Relaxed structures from a DFT study of the etch step (*Ge)2(*GeH)GeH + H2O(g) + H2O(g) → (*Ge)(*GeH)GeH(OH) + *GeH + H2O(g) (H2O breaking the Ge-Ge back bond, with a second H2O as the proton's relay) on Ge(100)-(2×1), with one H on each dimer atom

They can include metastable forms, forms that only their symmetry keeps from distorting, and reference structures, such as a clean host or a free molecule. Many lattices were held, and may come from another functional. Learned potentials proposed many of the starting structures, and made any amorphous part.

A slab (56 Ge, 28 H and 2 O atoms), relaxed in r2SCAN+rVV10 with the first 32 atoms held:
86
Lattice="11.3135 0 0 0 11.3135 0 0 0 27.5" pbc="T T F"
H 3.677 0.849 6.007
H 9.331 0.846 6
H 4.808 1.98 6.007
H 10.467 1.982 6
H 0.846 3.674 6
H 6.505 3.677 6.007
H 1.982 4.811 6
H 7.637 4.808 6.007
H 3.674 6.503 6
H 9.334 6.505 6.007
H 4.811 7.639 6
H 10.465 7.637 6.007
H 0.849 9.334 6.007
H 6.503 9.331 6
H 1.98 10.465 6.007
H 7.639 10.467 6
Ge 2.828 0 6.937
Ge 8.485 0 6.937
Ge 0 2.828 6.937
Ge 5.657 2.828 6.937
Ge 2.828 5.657 6.937
Ge 8.485 5.657 6.937
Ge 0 8.485 6.937
Ge 5.657 8.485 6.937
Ge 1.414 1.414 8.352
Ge 7.071 1.414 8.352
Ge 4.243 4.243 8.352
Ge 9.899 4.243 8.352
Ge 1.414 7.071 8.352
Ge 7.071 7.071 8.352
Ge 4.243 9.899 8.352
Ge 9.899 9.899 8.352
Ge 11.286 0.025 9.762
Ge 2.808 2.85 9.766
Ge 8.501 2.808 9.765
Ge 0.025 5.635 9.761
Ge 5.634 5.679 9.763
Ge 2.852 8.458 9.76
Ge 8.463 8.51 9.765
Ge 5.68 11.296 9.763
Ge 4.249 1.42 11.1
Ge 7.068 4.245 11.101
Ge 9.905 7.073 11.088
Ge 1.413 9.896 11.081
Ge 9.894 1.417 11.264
Ge 1.416 4.245 11.265
Ge 4.245 7.071 11.265
Ge 7.074 9.91 11.263
Ge 2.832 11.302 12.444
Ge 5.646 2.845 12.483
Ge 8.497 5.657 12.452
Ge 11.311 8.492 12.458
Ge 8.48 0.012 12.741
Ge 11.31 2.829 12.721
Ge 2.835 5.652 12.734
Ge 5.666 8.488 12.718
Ge 1.498 1.324 13.989
Ge 6.986 1.516 14.044
Ge 9.809 4.314 14.027
Ge 7.161 6.989 13.996
Ge 1.335 7.153 14.012
Ge 9.98 9.821 14.027
Ge 4.172 9.984 14.015
Ge 4.319 4.174 14.064
Ge 5.118 0.536 15.293
Ge 3.335 2.288 15.279
Ge 7.94 3.385 15.315
Ge 6.192 5.163 15.291
Ge 10.782 6.188 15.269
Ge 9.008 7.955 15.28
Ge 2.301 9.019 15.27
Ge 0.534 10.792 15.28
H 5.484 0.143 16.745
H 2.834 2.595 16.708
H 5.872 5.665 16.704
H 11.178 5.809 16.725
H 8.627 8.321 16.734
H 2.684 8.623 16.726
H 0.169 11.175 16.734
H 8.339 3.007 16.758
H 2.08 5.316 17.049
O 3.037 5.424 17.101
H 3.174 6.379 17.108
H 4.44 4.077 17.706
O 5.181 3.461 17.827
H 4.794 2.701 18.271

A slab (56 Ge, 28 H and 2 O atoms), relaxed in r2SCAN+rVV10 with the first 32 atoms held:
86
Lattice="11.3135 0 0 0 11.3135 0 0 0 27.5" pbc="T T F"
H 3.677 0.849 6.007
H 9.331 0.846 6
H 4.808 1.98 6.007
H 10.467 1.982 6
H 0.846 3.674 6
H 6.505 3.677 6.007
H 1.982 4.811 6
H 7.637 4.808 6.007
H 3.674 6.503 6
H 9.334 6.505 6.007
H 4.811 7.639 6
H 10.465 7.637 6.007
H 0.849 9.334 6.007
H 6.503 9.331 6
H 1.98 10.465 6.007
H 7.639 10.467 6
Ge 2.828 0 6.937
Ge 8.485 0 6.937
Ge 0 2.828 6.937
Ge 5.657 2.828 6.937
Ge 2.828 5.657 6.937
Ge 8.485 5.657 6.937
Ge 0 8.485 6.937
Ge 5.657 8.485 6.937
Ge 1.414 1.414 8.352
Ge 7.071 1.414 8.352
Ge 4.243 4.243 8.352
Ge 9.899 4.243 8.352
Ge 1.414 7.071 8.352
Ge 7.071 7.071 8.352
Ge 4.243 9.899 8.352
Ge 9.899 9.899 8.352
Ge 11.293 0.023 9.76
Ge 2.817 2.845 9.757
Ge 8.508 2.813 9.765
Ge 11.302 5.65 9.752
Ge 5.637 5.683 9.764
Ge 2.863 8.462 9.761
Ge 8.463 8.502 9.775
Ge 5.687 11.273 9.772
Ge 4.263 1.412 11.094
Ge 7.083 4.261 11.099
Ge 9.877 7.067 11.131
Ge 1.424 9.9 11.078
Ge 1.386 4.248 11.194
Ge 9.898 1.416 11.259
Ge 4.246 7.065 11.272
Ge 7.069 9.869 11.301
Ge 0.014 8.494 12.449
Ge 5.668 2.855 12.453
Ge 8.469 5.642 12.534
Ge 2.848 11.306 12.451
Ge 2.746 5.668 12.648
Ge 8.477 0.017 12.73
Ge 0.036 2.829 12.686
Ge 5.66 8.433 12.804
Ge 4.18 4.142 13.88
Ge 1.511 1.336 13.996
Ge 6.994 1.539 14.03
Ge 9.909 4.319 14.014
Ge 1.36 7.182 14.018
Ge 10.018 9.863 13.986
Ge 4.175 9.994 14.036
Ge 7.187 6.958 14.178
H 5.097 5.094 14.653
Ge 5.129 0.563 15.285
Ge 3.348 2.318 15.263
Ge 10.833 6.217 15.28
Ge 9.096 8.022 15.272
Ge 2.305 9.045 15.291
Ge 0.544 10.814 15.27
Ge 8.207 3.209 15.36
Ge 7.041 5.28 16.065
O 3.001 5.845 16.373
H 8.792 2.581 16.65
H 5.5 0.199 16.743
H 2.977 2.735 16.705
H 3.911 5.734 16.711
H 11.204 5.83 16.733
H 8.766 8.414 16.732
H 0.14 11.212 16.709
H 5.149 4.131 16.803
H 2.656 8.696 16.754
O 5.548 4.971 17.064
H 2.465 6.046 17.147
H 7.92 5.94 17.154

A slab (56 Ge, 28 H and 2 O atoms), relaxed in r2SCAN+rVV10 with the first 32 atoms held:
86
Lattice="11.3135 0 0 0 11.3135 0 0 0 27.5" pbc="T T F"
H 3.677 0.849 6.007
H 9.331 0.846 6
H 4.808 1.98 6.007
H 10.467 1.982 6
H 0.846 3.674 6
H 6.505 3.677 6.007
H 1.982 4.811 6
H 7.637 4.808 6.007
H 3.674 6.503 6
H 9.334 6.505 6.007
H 4.811 7.639 6
H 10.465 7.637 6.007
H 0.849 9.334 6.007
H 6.503 9.331 6
H 1.98 10.465 6.007
H 7.639 10.467 6
Ge 2.828 0 6.937
Ge 8.485 0 6.937
Ge 0 2.828 6.937
Ge 5.657 2.828 6.937
Ge 2.828 5.657 6.937
Ge 8.485 5.657 6.937
Ge 0 8.485 6.937
Ge 5.657 8.485 6.937
Ge 1.414 1.414 8.352
Ge 7.071 1.414 8.352
Ge 4.243 4.243 8.352
Ge 9.899 4.243 8.352
Ge 1.414 7.071 8.352
Ge 7.071 7.071 8.352
Ge 4.243 9.899 8.352
Ge 9.899 9.899 8.352
Ge 11.292 0.023 9.763
Ge 8.504 2.81 9.764
Ge 2.807 2.852 9.762
Ge 0.022 5.638 9.762
Ge 5.632 5.682 9.764
Ge 2.85 8.465 9.766
Ge 8.461 8.506 9.763
Ge 5.678 11.289 9.762
Ge 4.243 1.414 11.089
Ge 7.074 4.251 11.097
Ge 9.9 7.073 11.092
Ge 1.416 9.905 11.095
Ge 9.897 1.413 11.261
Ge 1.419 4.25 11.261
Ge 4.244 7.075 11.268
Ge 7.06 9.89 11.264
Ge 2.835 0.001 12.463
Ge 5.658 2.828 12.454
Ge 8.482 5.673 12.47
Ge 11.31 8.491 12.456
Ge 0.004 2.838 12.713
Ge 2.833 5.662 12.735
Ge 5.655 8.477 12.75
Ge 8.477 11.304 12.712
Ge 1.493 1.347 14.005
Ge 6.995 1.488 14.006
Ge 4.341 4.167 14.016
Ge 9.827 4.325 14.009
Ge 1.334 7.165 14.02
Ge 9.965 9.817 14.011
Ge 4.154 9.975 14.037
Ge 7.15 6.989 14.053
Ge 5.131 0.529 15.28
Ge 3.365 2.303 15.269
Ge 7.977 3.338 15.265
Ge 6.217 5.097 15.285
Ge 10.781 6.196 15.275
Ge 9.009 7.964 15.301
Ge 2.259 9.054 15.281
Ge 0.499 10.813 15.26
O 5.373 8.072 16.604
H 5.507 0.158 16.738
H 2.987 2.698 16.726
H 8.361 2.948 16.712
H 11.191 5.809 16.726
H 0.119 11.196 16.711
H 5.871 5.395 16.752
H 4.64 7.458 16.777
H 8.656 8.347 16.755
H 2.573 8.717 16.759
O 3.214 6.053 16.872
H 2.255 6.157 16.916
H 3.373 5.108 16.981
H 5.125 8.884 17.057

A slab (56 Ge, 28 H and 2 O atoms), relaxed in r2SCAN+rVV10 with the first 32 atoms held:
86
Lattice="11.3135 0 0 0 11.3135 0 0 0 27.5" pbc="T T F"
H 3.677 0.849 6.007
H 9.331 0.846 6
H 4.808 1.98 6.007
H 10.467 1.982 6
H 0.846 3.674 6
H 6.505 3.677 6.007
H 1.982 4.811 6
H 7.637 4.808 6.007
H 3.674 6.503 6
H 9.334 6.505 6.007
H 4.811 7.639 6
H 10.465 7.637 6.007
H 0.849 9.334 6.007
H 6.503 9.331 6
H 1.98 10.465 6.007
H 7.639 10.467 6
Ge 2.828 0 6.937
Ge 8.485 0 6.937
Ge 0 2.828 6.937
Ge 5.657 2.828 6.937
Ge 2.828 5.657 6.937
Ge 8.485 5.657 6.937
Ge 0 8.485 6.937
Ge 5.657 8.485 6.937
Ge 1.414 1.414 8.352
Ge 7.071 1.414 8.352
Ge 4.243 4.243 8.352
Ge 9.899 4.243 8.352
Ge 1.414 7.071 8.352
Ge 7.071 7.071 8.352
Ge 4.243 9.899 8.352
Ge 9.899 9.899 8.352
Ge 11.292 0.024 9.762
Ge 2.806 2.849 9.766
Ge 8.507 2.807 9.763
Ge 0.021 5.637 9.762
Ge 5.631 5.685 9.762
Ge 2.849 8.466 9.766
Ge 8.459 8.51 9.764
Ge 5.676 11.294 9.763
Ge 4.24 1.412 11.099
Ge 7.071 4.249 11.088
Ge 9.9 7.076 11.091
Ge 1.418 9.908 11.098
Ge 9.903 1.418 11.261
Ge 1.415 4.248 11.263
Ge 4.249 7.081 11.267
Ge 7.065 9.902 11.266
Ge 5.658 2.833 12.453
Ge 8.484 5.664 12.456
Ge 11.311 8.493 12.457
Ge 2.841 11.303 12.479
Ge 8.486 0.002 12.72
Ge 0.003 2.832 12.726
Ge 2.832 5.665 12.722
Ge 5.658 8.491 12.744
Ge 1.496 1.335 14.019
Ge 6.996 1.503 14.01
Ge 4.325 4.166 14.011
Ge 9.822 4.331 14.012
Ge 7.161 7 14.019
Ge 1.33 7.154 14.012
Ge 9.973 9.82 14.019
Ge 4.169 9.969 14.063
Ge 5.137 0.546 15.277
Ge 3.361 2.307 15.278
Ge 7.962 3.362 15.274
Ge 6.196 5.126 15.258
Ge 10.785 6.192 15.278
Ge 9.016 7.956 15.289
Ge 2.278 9.016 15.285
Ge 0.518 10.792 15.282
O 5.631 8.512 16.542
H 5.563 0.229 16.734
H 2.986 2.69 16.732
H 8.331 2.984 16.728
H 5.819 5.484 16.716
H 11.177 5.802 16.724
H 8.652 8.327 16.743
H 2.593 8.598 16.742
H 0.139 11.171 16.735
H 5.788 7.617 16.861
H 5.185 8.964 17.284
H 4.473 10.845 18.336
H 3.327 9.838 18.365
O 4.261 9.938 18.585

A slab (56 Ge, 28 H and 2 O atoms), relaxed in r2SCAN+rVV10 with the first 32 atoms held:
86
Lattice="11.3135 0 0 0 11.3135 0 0 0 27.5" pbc="T T F"
H 3.677 0.849 6.007
H 9.331 0.846 6
H 4.808 1.98 6.007
H 10.467 1.982 6
H 0.846 3.674 6
H 6.505 3.677 6.007
H 1.982 4.811 6
H 7.637 4.808 6.007
H 3.674 6.503 6
H 9.334 6.505 6.007
H 4.811 7.639 6
H 10.465 7.637 6.007
H 0.849 9.334 6.007
H 6.503 9.331 6
H 1.98 10.465 6.007
H 7.639 10.467 6
Ge 2.828 0 6.937
Ge 8.485 0 6.937
Ge 0 2.828 6.937
Ge 5.657 2.828 6.937
Ge 2.828 5.657 6.937
Ge 8.485 5.657 6.937
Ge 0 8.485 6.937
Ge 5.657 8.485 6.937
Ge 1.414 1.414 8.352
Ge 7.071 1.414 8.352
Ge 4.243 4.243 8.352
Ge 9.899 4.243 8.352
Ge 1.414 7.071 8.352
Ge 7.071 7.071 8.352
Ge 4.243 9.899 8.352
Ge 9.899 9.899 8.352
Ge 11.29 0.025 9.762
Ge 8.508 2.807 9.765
Ge 2.804 2.85 9.763
Ge 0.022 5.632 9.763
Ge 5.635 5.68 9.762
Ge 2.852 8.464 9.764
Ge 8.465 8.503 9.766
Ge 5.681 11.287 9.76
Ge 4.241 1.407 11.087
Ge 7.07 4.243 11.095
Ge 9.9 7.066 11.099
Ge 1.414 9.902 11.091
Ge 9.899 1.414 11.267
Ge 1.411 4.239 11.265
Ge 4.244 7.07 11.264
Ge 7.073 9.896 11.264
Ge 5.657 2.818 12.451
Ge 8.488 5.648 12.472
Ge 0.005 8.485 12.458
Ge 2.829 11.312 12.463
Ge 11.308 2.829 12.738
Ge 2.828 5.654 12.72
Ge 5.66 8.481 12.732
Ge 8.485 11.312 12.725
Ge 1.495 1.33 14.028
Ge 6.997 1.5 14.017
Ge 4.325 4.154 14
Ge 9.817 4.324 14.048
Ge 7.157 6.986 14.029
Ge 1.333 7.146 14.016
Ge 9.985 9.818 14.017
Ge 4.165 9.98 14.024
Ge 5.138 0.529 15.282
Ge 3.368 2.298 15.279
Ge 7.954 3.348 15.307
Ge 6.183 5.112 15.264
Ge 10.8 6.184 15.301
Ge 9.031 7.95 15.278
Ge 2.304 9.006 15.282
Ge 0.534 10.776 15.289
H 5.516 0.153 16.735
H 3 2.695 16.732
H 8.309 2.924 16.745
H 5.72 5.512 16.686
H 11.224 5.829 16.739
H 8.647 8.371 16.721
H 2.684 8.623 16.734
H 0.15 11.155 16.741
O 8.551 5.57 17.702
H 8.406 6.486 17.958
H 5.824 4.161 18.215
H 7.912 5.055 18.227
O 6.497 3.979 18.883
H 6.037 4.028 19.727

A slab (56 Ge, 28 H and 2 O atoms), relaxed in r2SCAN+rVV10 with the first 32 atoms held:
86
Lattice="11.3135 0 0 0 11.3135 0 0 0 27.5" pbc="T T F"
H 3.677 0.849 6.007
H 9.331 0.846 6
H 4.808 1.98 6.007
H 10.467 1.982 6
H 0.846 3.674 6
H 6.505 3.677 6.007
H 1.982 4.811 6
H 7.637 4.808 6.007
H 3.674 6.503 6
H 9.334 6.505 6.007
H 4.811 7.639 6
H 10.465 7.637 6.007
H 0.849 9.334 6.007
H 6.503 9.331 6
H 1.98 10.465 6.007
H 7.639 10.467 6
Ge 2.828 0 6.937
Ge 8.485 0 6.937
Ge 0 2.828 6.937
Ge 5.657 2.828 6.937
Ge 2.828 5.657 6.937
Ge 8.485 5.657 6.937
Ge 0 8.485 6.937
Ge 5.657 8.485 6.937
Ge 1.414 1.414 8.352
Ge 7.071 1.414 8.352
Ge 4.243 4.243 8.352
Ge 9.899 4.243 8.352
Ge 1.414 7.071 8.352
Ge 7.071 7.071 8.352
Ge 4.243 9.899 8.352
Ge 9.899 9.899 8.352
Ge 11.287 0.026 9.761
Ge 2.807 2.849 9.767
Ge 8.499 2.81 9.765
Ge 0.025 5.635 9.762
Ge 5.633 5.681 9.763
Ge 2.852 8.458 9.76
Ge 8.462 8.511 9.765
Ge 5.679 11.296 9.763
Ge 4.246 1.418 11.101
Ge 7.063 4.244 11.1
Ge 9.902 7.072 11.088
Ge 1.412 9.895 11.081
Ge 9.893 1.418 11.262
Ge 1.414 4.244 11.266
Ge 4.242 7.07 11.266
Ge 7.073 9.909 11.264
Ge 2.829 11.301 12.446
Ge 5.643 2.845 12.483
Ge 8.49 5.658 12.451
Ge 11.31 8.491 12.457
Ge 8.479 0.014 12.739
Ge 11.307 2.828 12.723
Ge 2.833 5.651 12.736
Ge 5.662 8.489 12.719
Ge 1.494 1.323 13.992
Ge 6.984 1.516 14.042
Ge 9.805 4.315 14.023
Ge 7.152 6.986 13.997
Ge 1.333 7.152 14.011
Ge 9.977 9.821 14.025
Ge 4.17 9.986 14.018
Ge 4.316 4.172 14.065
Ge 5.115 0.54 15.294
Ge 3.331 2.288 15.28
Ge 7.938 3.384 15.313
Ge 6.187 5.158 15.295
Ge 10.775 6.19 15.266
Ge 9.001 7.957 15.278
Ge 2.299 9.018 15.27
Ge 0.53 10.788 15.281
H 5.482 0.147 16.746
H 2.835 2.596 16.71
H 5.87 5.663 16.708
H 11.174 5.81 16.723
H 8.622 8.325 16.732
H 2.683 8.623 16.726
H 0.164 11.172 16.735
H 8.34 3.005 16.755
H 2.042 5.352 17.001
O 3.001 5.458 17.035
H 3.137 6.413 17.059
H 4.381 4.137 17.717
O 5.122 3.532 17.88
H 4.722 2.766 18.303

A slab (56 Ge, 26 H and 1 O atoms), relaxed in r2SCAN+rVV10 with the first 32 atoms held:
83
Lattice="11.3135 0 0 0 11.3135 0 0 0 27.5" pbc="T T F"
H 3.677 0.849 6.007
H 9.331 0.846 6
H 4.808 1.98 6.007
H 10.467 1.982 6
H 0.846 3.674 6
H 6.505 3.677 6.007
H 1.982 4.811 6
H 7.637 4.808 6.007
H 3.674 6.503 6
H 9.334 6.505 6.007
H 4.811 7.639 6
H 10.465 7.637 6.007
H 0.849 9.334 6.007
H 6.503 9.331 6
H 1.98 10.465 6.007
H 7.639 10.467 6
Ge 2.828 0 6.937
Ge 8.485 0 6.937
Ge 0 2.828 6.937
Ge 5.657 2.828 6.937
Ge 2.828 5.657 6.937
Ge 8.485 5.657 6.937
Ge 0 8.485 6.937
Ge 5.657 8.485 6.937
Ge 1.414 1.414 8.352
Ge 7.071 1.414 8.352
Ge 4.243 4.243 8.352
Ge 9.899 4.243 8.352
Ge 1.414 7.071 8.352
Ge 7.071 7.071 8.352
Ge 4.243 9.899 8.352
Ge 9.899 9.899 8.352
Ge 5.665 0.011 9.751
Ge 11.289 0.022 9.76
Ge 8.501 2.805 9.766
Ge 2.811 2.853 9.775
Ge 0.037 5.628 9.774
Ge 5.63 5.677 9.764
Ge 2.85 8.451 9.761
Ge 8.468 8.5 9.755
Ge 4.249 1.439 11.127
Ge 7.052 4.233 11.099
Ge 9.898 7.053 11.095
Ge 1.409 9.886 11.08
Ge 7.08 9.939 11.194
Ge 9.901 1.418 11.261
Ge 1.444 4.246 11.3
Ge 4.248 7.069 11.271
Ge 2.812 11.308 12.441
Ge 5.674 2.842 12.53
Ge 8.457 5.648 12.456
Ge 0.005 8.464 12.458
Ge 5.663 8.567 12.633
Ge 11.298 2.839 12.733
Ge 8.5 11.281 12.699
Ge 2.877 5.655 12.803
Ge 7.169 7.127 13.893
Ge 1.449 1.294 13.994
Ge 7.006 1.419 14.016
Ge 9.778 4.325 14.031
Ge 1.316 7.134 14.045
Ge 9.977 9.787 14.015
Ge 4.145 9.968 13.988
Ge 4.345 4.117 14.165
H 6.179 6.232 14.641
Ge 5.11 0.484 15.275
Ge 3.296 2.211 15.272
Ge 10.742 6.184 15.302
Ge 8.979 7.958 15.29
Ge 2.296 9.004 15.279
Ge 0.513 10.757 15.276
Ge 8.089 3.146 15.354
Ge 6.017 4.328 16.029
H 5.49 0.087 16.721
H 2.91 2.548 16.733
H 8.701 2.572 16.657
H 8.563 8.359 16.719
H 2.7 8.646 16.728
H 0.136 11.156 16.721
H 11.113 5.803 16.754
O 6.296 5.881 16.914
H 5.417 3.417 17.141
H 6.032 5.763 17.834

A slab (56 Ge, 26 H and 1 O atoms), relaxed in r2SCAN+rVV10 with the first 32 atoms held:
83
Lattice="11.3135 0 0 0 11.3135 0 0 0 27.5" pbc="T T F"
H 3.677 0.849 6.007
H 9.331 0.846 6
H 4.808 1.98 6.007
H 10.467 1.982 6
H 0.846 3.674 6
H 6.505 3.677 6.007
H 1.982 4.811 6
H 7.637 4.808 6.007
H 3.674 6.503 6
H 9.334 6.505 6.007
H 4.811 7.639 6
H 10.465 7.637 6.007
H 0.849 9.334 6.007
H 6.503 9.331 6
H 1.98 10.465 6.007
H 7.639 10.467 6
Ge 2.828 0 6.937
Ge 8.485 0 6.937
Ge 0 2.828 6.937
Ge 5.657 2.828 6.937
Ge 2.828 5.657 6.937
Ge 8.485 5.657 6.937
Ge 0 8.485 6.937
Ge 5.657 8.485 6.937
Ge 1.414 1.414 8.352
Ge 7.071 1.414 8.352
Ge 4.243 4.243 8.352
Ge 9.899 4.243 8.352
Ge 1.414 7.071 8.352
Ge 7.071 7.071 8.352
Ge 4.243 9.899 8.352
Ge 9.899 9.899 8.352
Ge 11.291 0.024 9.76
Ge 2.816 2.845 9.756
Ge 8.508 2.812 9.767
Ge 11.302 5.649 9.751
Ge 5.638 5.683 9.763
Ge 2.863 8.462 9.761
Ge 8.461 8.503 9.773
Ge 5.685 11.277 9.774
Ge 4.261 1.416 11.098
Ge 7.081 4.261 11.1
Ge 9.874 7.065 11.126
Ge 1.426 9.902 11.077
Ge 1.377 4.236 11.193
Ge 9.895 1.412 11.261
Ge 4.247 7.067 11.271
Ge 7.067 9.869 11.299
Ge 0.005 8.501 12.441
Ge 5.666 2.858 12.459
Ge 8.472 5.641 12.53
Ge 2.848 11.306 12.454
Ge 2.749 5.654 12.633
Ge 8.474 0.014 12.732
Ge 0.033 2.816 12.694
Ge 5.662 8.437 12.805
Ge 4.186 4.147 13.895
Ge 1.525 1.337 14.007
Ge 6.989 1.535 14.032
Ge 9.897 4.308 14.015
Ge 1.346 7.169 13.989
Ge 10.02 9.865 13.993
Ge 4.179 9.997 14.042
Ge 7.197 6.966 14.168
H 5.079 5.131 14.654
Ge 5.125 0.573 15.298
Ge 3.351 2.335 15.285
Ge 10.831 6.204 15.277
Ge 9.104 8.019 15.273
Ge 2.309 9.021 15.278
Ge 0.556 10.804 15.272
Ge 8.173 3.223 15.354
Ge 6.994 5.294 16.036
H 8.748 2.61 16.656
H 2.948 2.747 16.715
H 11.226 5.824 16.723
H 8.767 8.407 16.733
H 2.667 8.62 16.728
H 0.158 11.184 16.717
H 5.504 0.2 16.751
O 5.45 5.002 16.932
H 7.908 5.9 17.142
H 5.56 5.3 17.842

A slab (56 Ge, 26 H and 1 O atoms), relaxed in r2SCAN+rVV10 with the first 32 atoms held:
83
Lattice="11.3135 0 0 0 11.3135 0 0 0 27.5" pbc="T T F"
H 3.677 0.848 6.007
H 9.331 0.846 6
H 4.808 1.98 6.007
H 10.467 1.982 6
H 0.846 3.674 6
H 6.505 3.677 6.007
H 1.982 4.811 6
H 7.637 4.808 6.007
H 3.674 6.503 6
H 9.334 6.505 6.007
H 4.811 7.639 6
H 10.465 7.637 6.007
H 0.848 9.334 6.007
H 6.503 9.331 6
H 1.98 10.465 6.007
H 7.639 10.467 6
Ge 2.828 0 6.937
Ge 8.485 0 6.937
Ge 0 2.828 6.937
Ge 5.657 2.828 6.937
Ge 2.828 5.657 6.937
Ge 8.485 5.657 6.937
Ge 0 8.485 6.937
Ge 5.657 8.485 6.937
Ge 1.414 1.414 8.352
Ge 7.071 1.414 8.352
Ge 4.243 4.243 8.352
Ge 9.899 4.243 8.352
Ge 1.414 7.071 8.352
Ge 7.071 7.071 8.352
Ge 4.243 9.899 8.352
Ge 9.899 9.899 8.352
Ge 11.289 0.026 9.761
Ge 2.816 2.846 9.757
Ge 8.508 2.812 9.767
Ge 11.302 5.649 9.752
Ge 5.637 5.684 9.764
Ge 2.863 8.462 9.761
Ge 8.462 8.503 9.775
Ge 5.686 11.276 9.776
Ge 4.263 1.417 11.099
Ge 7.086 4.265 11.101
Ge 9.875 7.065 11.129
Ge 1.426 9.903 11.077
Ge 1.375 4.235 11.195
Ge 9.893 1.414 11.263
Ge 4.25 7.07 11.273
Ge 7.069 9.869 11.301
Ge 0.008 8.5 12.443
Ge 5.682 2.85 12.461
Ge 8.473 5.643 12.537
Ge 2.849 11.306 12.455
Ge 2.745 5.661 12.63
Ge 8.478 0.012 12.735
Ge 0.026 2.822 12.701
Ge 5.668 8.435 12.808
Ge 4.174 4.129 13.874
Ge 1.509 1.326 14.005
Ge 6.998 1.53 14.043
Ge 9.888 4.308 14.028
Ge 1.344 7.17 13.996
Ge 10.02 9.86 13.995
Ge 4.177 9.991 14.039
Ge 7.192 6.957 14.175
H 5.052 5.102 14.68
Ge 5.132 0.556 15.298
Ge 3.347 2.307 15.271
Ge 10.825 6.207 15.282
Ge 9.096 8.021 15.274
Ge 2.311 9.02 15.283
Ge 0.552 10.795 15.28
Ge 8.167 3.22 15.376
Ge 7.012 5.307 16.077
H 4.81 4.785 16.633
H 8.759 2.594 16.663
H 2.965 2.753 16.702
H 11.225 5.828 16.727
H 8.763 8.414 16.732
H 2.674 8.616 16.73
H 0.154 11.182 16.723
H 5.496 0.192 16.755
O 5.561 5.148 17.117
H 7.976 5.905 17.127

A slab (56 Ge, 26 H and 1 O atoms), relaxed in r2SCAN+rVV10 with the first 32 atoms held:
83
Lattice="11.3135 0 0 0 11.3135 0 0 0 27.5" pbc="T T F"
H 3.677 0.849 6.007
H 9.331 0.846 6
H 4.808 1.98 6.007
H 10.467 1.982 6
H 0.846 3.674 6
H 6.505 3.677 6.007
H 1.982 4.811 6
H 7.637 4.808 6.007
H 3.674 6.503 6
H 9.334 6.505 6.007
H 4.811 7.639 6
H 10.465 7.637 6.007
H 0.849 9.334 6.007
H 6.503 9.331 6
H 1.98 10.465 6.007
H 7.639 10.467 6
Ge 2.828 0 6.937
Ge 8.485 0 6.937
Ge 0 2.828 6.937
Ge 5.657 2.828 6.937
Ge 2.828 5.657 6.937
Ge 8.485 5.657 6.937
Ge 0 8.485 6.937
Ge 5.657 8.485 6.937
Ge 1.414 1.414 8.352
Ge 7.071 1.414 8.352
Ge 4.243 4.243 8.352
Ge 9.899 4.243 8.352
Ge 1.414 7.071 8.352
Ge 7.071 7.071 8.352
Ge 4.243 9.899 8.352
Ge 9.899 9.899 8.352
Ge 11.3 5.649 9.75
Ge 11.291 0.024 9.761
Ge 2.816 2.845 9.757
Ge 8.508 2.812 9.765
Ge 5.637 5.682 9.763
Ge 2.863 8.463 9.759
Ge 8.463 8.503 9.774
Ge 5.686 11.275 9.774
Ge 4.263 1.416 11.097
Ge 7.087 4.266 11.099
Ge 9.875 7.063 11.128
Ge 1.426 9.902 11.077
Ge 1.371 4.235 11.192
Ge 9.892 1.412 11.26
Ge 4.248 7.069 11.27
Ge 7.069 9.869 11.3
Ge 0.007 8.5 12.442
Ge 5.681 2.851 12.456
Ge 8.472 5.644 12.537
Ge 2.85 11.306 12.452
Ge 2.738 5.665 12.626
Ge 8.474 0.014 12.734
Ge 0.022 2.822 12.697
Ge 5.665 8.436 12.805
Ge 4.17 4.133 13.861
Ge 1.509 1.328 13.998
Ge 6.992 1.534 14.042
Ge 9.886 4.307 14.026
Ge 1.34 7.172 13.999
Ge 10.018 9.861 13.993
Ge 4.177 9.993 14.039
Ge 7.189 6.96 14.173
H 5.06 5.108 14.654
Ge 5.126 0.564 15.297
Ge 3.342 2.317 15.265
Ge 10.821 6.206 15.281
Ge 9.094 8.021 15.273
Ge 2.31 9.023 15.283
Ge 0.551 10.799 15.277
Ge 8.161 3.225 15.373
Ge 7.002 5.31 16.075
H 4.781 4.841 16.58
H 8.755 2.597 16.658
H 2.956 2.762 16.695
H 11.222 5.827 16.726
H 8.76 8.414 16.731
H 2.674 8.62 16.73
H 0.155 11.191 16.718
H 5.493 0.202 16.754
O 5.541 5.131 17.097
H 7.956 5.91 17.135
